Relaxed crystal structures

K3Na2LiTeO6 (Cc), relaxed in r2SCANh:
{"group": "Cc", "cell": {"a": 9.213, "b": 11.88, "c": 6.739, "beta": 93.72}, "sites": [["K", "4a", 0, 0.0166, 0], ["K", "4a", 0.1479, 0.4599, 0.5341], ["K", "4a", 0.3298, 0.0486, 0.3464], ["Na", "4a", 0.0479, 0.2709, 0.8823], ["Na", "4a", 0.2445, 0.2852, 0.1853], ["Li", "4a", 0.1371, 0.2197, 0.5322], ["Te", "4a", 0.3895, 0.2426, 0.7808], ["O", "4a", 0.0025, 0.3795, 0.1805], ["O", "4a", 0.0634, 0.1629, 0.2822], ["O", "4a", 0.2145, 0.1476, 0.7698], ["O", "4a", 0.2777, 0.3669, 0.8776], ["O", "4a", 0.3327, 0.2873, 0.5073], ["O", "4a", 0.4471, 0.1997, 0.0544]]}

KNaTa2O6 (Fm-3m), relaxed in r2SCANh:
{"group": "Fm-3m", "cell": {"a": 7.917}, "sites": [["K", "4a", 0, 0, 0], ["Na", "4b", 0.5, 0.5, 0.5], ["Ta", "8c", 0.25, 0.25, 0.25], ["O", "24d", 0, 0.25, 0.25]]}

KNaLaTaO5 (P4/nmm), relaxed in r2SCANh:
{"group": "P4/nmm", "origin": 2, "cell": {"a": 5.792, "c": 8.262}, "sites": [["La", "2a", 0.75, 0.25, 0], ["K", "2b", 0.75, 0.25, 0.5], ["Ta", "2c", 0.25, 0.25, 0.2462], ["Na", "2c", 0.25, 0.25, 0.7405], ["O", "2c", 0.25, 0.25, 0.468], ["O", "8j", 0.4779, 0.4779, 0.1762]]}

KNaLu2O4 (R-3m), relaxed in r2SCANh:
{"group": "R-3m", "cell": {"a": 3.343, "c": 34.919}, "sites": [["K", "3a", 0, 0, 0], ["Na", "3b", 0, 0, 0.5], ["Lu", "6c", 0, 0, 0.2447], ["O", "6c", 0, 0, 0.1214], ["O", "6c", 0, 0, 0.3892]]}

CsK2Na2Lu5O10 (R-3m), relaxed in r2SCANh:
{"group": "R-3m", "cell": {"a": 3.371, "c": 90.147}, "sites": [["Cs", "3a", 0, 0, 0], ["Na", "6c", 0, 0, 0.4015], ["K", "6c", 0, 0, 0.7991], ["Lu", "6c", 0, 0, 0.7047], ["Lu", "6c", 0, 0, 0.0982], ["Lu", "3b", 0, 0, 0.5], ["O", "6c", 0, 0, 0.3589], ["O", "6c", 0, 0, 0.0507], ["O", "6c", 0, 0, 0.7523], ["O", "6c", 0, 0, 0.4442], ["O", "6c", 0, 0, 0.1541]]}

K4Na3Tl2Lu9O18 (C2/m), relaxed in r2SCANh:
{"group": "C2/m", "cell": {"a": 5.825, "b": 10.089, "c": 17.974, "beta": 89.99}, "sites": [["Na", "2a", 0, 0, 0], ["Na", "4g", 0, 0.333, 0], ["O", "4i", 0.3334, 0, 0.088], ["O", "8j", 0.3333, 0.3334, 0.0876], ["Lu", "4i", 0.6663, 0, 0.1511], ["Lu", "8j", 0.6668, 0.3335, 0.1511], ["O", "4i", -0.0025, 0, 0.2139], ["O", "8j", 0.0012, 0.3321, 0.2139], ["Tl", "4i", 0.3327, 0, 0.3254], ["K", "8j", 0.3329, 0.3333, 0.3256], ["O", "4i", 0.6693, 0, 0.4375], ["O", "8j", 0.6654, 0.3321, 0.437], ["Lu", "2c", 0, 0, 0.5], ["Lu", "4h", 0, 0.3336, 0.5]]}

K3Na3Lu8O15 (C2/m), relaxed in r2SCANh:
{"group": "C2/m", "cell": {"a": 5.785, "b": 10.019, "c": 28.571, "beta": 93.87}, "sites": [["Lu", "2a", 0, 0, 0], ["O", "4i", 0.3198, 0, 0.0516], ["O", "8j", 0.3659, 0.3487, 0.0516], ["Lu", "4i", 0.6902, 0, 0.0914], ["Lu", "8j", 0.7005, 0.3299, 0.0914], ["O", "4i", 0.0442, 0, 0.1327], ["O", "8j", 0.0437, 0.3333, 0.1312], ["Na", "4i", 0.3914, 0, 0.1871], ["Na", "8j", 0.3978, 0.3355, 0.1871], ["O", "4i", 0.7473, 0, 0.2425], ["O", "8j", 0.7476, 0.3332, 0.2425], ["Lu", "4i", 0.0942, 0, 0.2828], ["Lu", "8j", 0.0942, 0.3333, 0.2826], ["O", "4i", 0.4409, 0, 0.3229], ["O", "8j", 0.441, 0.3334, 0.3229], ["K", "4i", 0.797, 0, 0.3913], ["K", "8j", 0.7972, 0.3333, 0.3913], ["O", "4i", 0.1532, 0, 0.4598], ["O", "8j", 0.1533, 0.3333, 0.4598], ["Lu", "2d", 0, 0.5, 0.5], ["Lu", "4h", 0, 0.1667, 0.5]]}

K3Na3Lu8O15 (P3m1), relaxed in r2SCANh:
{"group": "P3m1", "cell": {"a": 3.396, "c": 40.866}, "sites": [["O", "1a", 0, 0, 0], ["Lu", "1b", "1/3", "2/3", 0.0283], ["O", "1c", "2/3", "1/3", 0.0534], ["O", "1b", "1/3", "2/3", 0.0998], ["Lu", "1c", "2/3", "1/3", 0.1066], ["O", "1a", 0, 0, 0.1527], ["Lu", "1b", "1/3", "2/3", 0.1802], ["O", "1c", "2/3", "1/3", 0.2073], ["Na", "1a", 0, 0, 0.2469], ["O", "1b", "1/3", "2/3", 0.2844], ["Lu", "1c", "2/3", "1/3", 0.3125], ["O", "1a", 0, 0, 0.3395], ["K", "1b", "1/3", "2/3", 0.3882], ["O", "1c", "2/3", "1/3", 0.4348], ["Lu", "1a", 0, 0, 0.4629], ["O", "1b", "1/3", "2/3", 0.4899], ["Na", "1c", "2/3", "1/3", 0.5295], ["O", "1a", 0, 0, 0.567], ["Lu", "1b", "1/3", "2/3", 0.5951], ["O", "1c", "2/3", "1/3", 0.6222], ["K", "1a", 0, 0, 0.6708], ["O", "1b", "1/3", "2/3", 0.7174], ["Lu", "1c", "2/3", "1/3", 0.7455], ["O", "1a", 0, 0, 0.7725], ["Na", "1b", "1/3", "2/3", 0.8122], ["O", "1c", "2/3", "1/3", 0.8496], ["Lu", "1a", 0, 0, 0.8777], ["O", "1b", "1/3", "2/3", 0.9048], ["K", "1c", "2/3", "1/3", 0.9534]]}

KLu3O5 (Pmn21), relaxed in r2SCANh:
{"group": "Pmn2_1", "cell": {"a": 3.377, "b": 13.44, "c": 5.751}, "sites": [["Lu", "2a", 0, 0.0636, 0], ["Lu", "2a", 0, 0.2556, 0.6099], ["Lu", "2a", 0, 0.7183, 0.6143], ["K", "2a", 0, 0.5039, 0.275], ["O", "2a", 0, 1.0035, 0.6522], ["O", "2a", 0, 0.8206, 0.3166], ["O", "2a", 0, 0.1938, 0.2539], ["O", "2a", 0, 0.3599, -0.0648], ["O", "2a", 0, 0.6533, -0.0352]]}

K3Na2Lu7O13 (Pmn21), relaxed in r2SCANh:
{"group": "Pmn2_1", "cell": {"a": 3.356, "b": 36.697, "c": 5.775}, "sites": [["Lu", "2a", 0, 0.0233, 0], ["O", "2a", 0, 0.0014, 0.6529], ["O", "2a", 0, 0.0708, 0.2553], ["O", "2a", 0, 0.9343, 0.3176], ["Lu", "2a", 0, 0.0935, 0.6101], ["Lu", "2a", 0, 0.8968, 0.6142], ["O", "2a", 0, 0.1318, 0.9366], ["O", "2a", 0, 0.8729, 0.9643], ["K", "2a", 0, 0.1835, 0.2882], ["K", "2a", 0, 0.8178, 0.2728], ["O", "2a", 0, 0.2363, 0.6135], ["O", "2a", 0, 0.7643, 0.6166], ["Lu", "2a", 0, 0.2669, 0.9487], ["Lu", "2a", 0, 0.7325, 0.9487], ["O", "2a", 0, 0.2985, 0.2814], ["O", "2a", 0, 0.7017, 0.2834], ["Na", "2a", 0, 0.3414, 0.6155], ["Na", "2a", 0, 0.6587, 0.614], ["O", "2a", 0, 0.3844, 0.947], ["O", "2a", 0, 0.6156, 0.9473], ["Lu", "2a", 0, 0.4155, 0.2808], ["Lu", "2a", 0, 0.5844, 0.2808], ["O", "2a", 0, 0.4468, 0.6144], ["O", "2a", 0, 0.5532, 0.6145], ["K", "2a", 0, 0.5, 0.948]]}

KNaHf2O5 (Cmcm), relaxed in r2SCANh:
{"group": "Cmcm", "cell": {"a": 3.16, "b": 11.661, "c": 13.26}, "sites": [["Na", "4a", 0, 0, 0], ["Hf", "8f", 0, 0.2745, 0.1105], ["K", "4c", 0, 0.5271, 0.25], ["O", "4c", 0, 0.2083, 0.25], ["O", "8f", 0, 0.3322, 0.5513], ["O", "8f", 0, 0.1173, 0.6324]]}

RbK5Na4Lu14O26 (Pm), relaxed in r2SCANh:
{"group": "Pm", "cell": {"a": 5.779, "b": 3.358, "c": 36.844, "beta": 90}, "sites": [["Lu", "1a", 0, 0, 0.0232], ["Lu", "1b", 0.5, 0.5, 0.9769], ["O", "1a", 0.6528, 0, 0.0015], ["O", "1b", 0.1528, 0.5, 0.9986], ["O", "1a", 0.2553, 0, 0.0705], ["O", "1b", 0.7552, 0.5, 0.9296], ["O", "1a", 0.3177, 0, 0.9347], ["O", "1b", 0.8177, 0.5, 0.0654], ["Lu", "1a", 0.6101, 0, 0.093], ["Lu", "1b", 0.11, 0.5, 0.9071], ["Lu", "1a", 0.6143, 0, 0.8974], ["Lu", "1b", 0.1143, 0.5, 0.1027], ["O", "1a", 0.9367, 0, 0.1312], ["O", "1b", 0.4367, 0.5, 0.8689], ["O", "1a", 0.9644, 0, 0.8736], ["O", "1b", 0.4644, 0.5, 0.1265], ["K", "1a", 0.2882, 0, 0.1826], ["K", "1b", 0.7883, 0.5, 0.8175], ["K", "1a", 0.2728, 0, 0.8187], ["K", "1b", 0.7729, 0.5, 0.1814], ["O", "1a", 0.6137, 0, 0.2352], ["O", "1b", 0.1135, 0.5, 0.7649], ["O", "1a", 0.6167, 0, 0.7655], ["O", "1b", 0.1166, 0.5, 0.2346], ["Lu", "1a", 0.9487, 0, 0.2657], ["Lu", "1b", 0.4487, 0.5, 0.7345], ["Lu", "1a", 0.9487, 0, 0.7338], ["Lu", "1b", 0.4488, 0.5, 0.2663], ["O", "1a", 0.2816, 0, 0.2971], ["O", "1b", 0.7813, 0.5, 0.703], ["O", "1a", 0.2835, 0, 0.7032], ["O", "1b", 0.7833, 0.5, 0.2969], ["Na", "1a", 0.6154, 0, 0.3399], ["Na", "1b", 0.1158, 0.5, 0.6602], ["Na", "1a", 0.6138, 0, 0.6603], ["Na", "1b", 0.1143, 0.5, 0.3398], ["O", "1a", 0.9483, 0, 0.3826], ["O", "1b", 0.4457, 0.5, 0.6173], ["O", "1a", 0.9486, 0, 0.6176], ["O", "1b", 0.4461, 0.5, 0.3828], ["Lu", "1a", 0.2804, 0, 0.4137], ["Lu", "1b", 0.7814, 0.5, 0.5865], ["Lu", "1a", 0.2803, 0, 0.5863], ["Lu", "1b", 0.7814, 0.5, 0.4137], ["O", "1a", 0.6166, 0, 0.4444], ["O", "1b", 0.1122, 0.5, 0.555], ["O", "1a", 0.6167, 0, 0.5558], ["O", "1b", 0.1124, 0.5, 0.4451], ["K", "1a", 0.9482, 0, 0.5001], ["Rb", "1b", 0.4498, 0.5, 0.5001]]}
